Relaxed surfaces of MgTaHf2N4 (P4/mmm)

Miller indices refer to the conventional cell with roughly a = 4.4 Å, c = 4.4 Å. A slab's termination, or an adsorbate's site, needn't be the most stable one. Unless it was free, the lattice is the bulk crystal's, which may come from another functional.

A (001) slab (6 Hf, 3 Mg, 12 N and 3 Ta atoms), relaxed in r2SCAN with the first 8 atoms held:
24
Lattice="4.4432 0 0 0 4.4432 0 0 0 26.1133" pbc="T T F"
Mg 0 0 11.945
N 2.222 0 11.945
N 0 2.222 11.945
Ta 2.222 2.222 11.945
N 0 0 14.168
Hf 2.222 0 14.168
Hf 0 2.222 14.168
N 2.222 2.222 14.168
Mg 0 0 7.426
N 2.222 0 7.49
N 0 2.222 7.49
Ta 2.222 2.222 7.687
Hf 2.222 0 9.721
Hf 0 2.222 9.721
N 2.222 2.222 9.742
N 0 0 9.767
Mg 0 0 16.361
N 2.222 0 16.387
N 0 2.222 16.387
Ta 2.222 2.222 16.403
Hf 2.222 0 18.48
Hf 0 2.222 18.48
N 0 0 18.581
N 2.222 2.222 18.767

A (100) slab (6 Hf, 3 Mg, 12 N and 3 Ta atoms), relaxed in r2SCAN with the first 8 atoms held:
24
Lattice="4.4432 0 0 0 4.4453 0 0 0 26.1079" pbc="T T F"
Mg 0 0 11.943
N 2.222 0 11.943
N 0 2.223 11.943
Hf 2.222 2.223 11.943
N 0 0 14.165
Ta 2.222 0 14.165
Hf 0 2.223 14.165
N 2.222 2.223 14.165
Mg 0 0 7.474
N 2.222 0 7.547
N 0 2.223 7.485
Hf 2.222 2.223 7.585
Ta 2.222 0 9.746
Hf 0 2.223 9.719
N 2.222 2.223 9.673
N 0 0 9.752
Mg 0 0 16.346
N 2.222 0 16.338
N 0 2.223 16.385
Hf 2.222 2.223 16.403
Ta 2.222 0 18.391
Hf 0 2.223 18.502
N 0 0 18.593
N 2.222 2.223 18.758
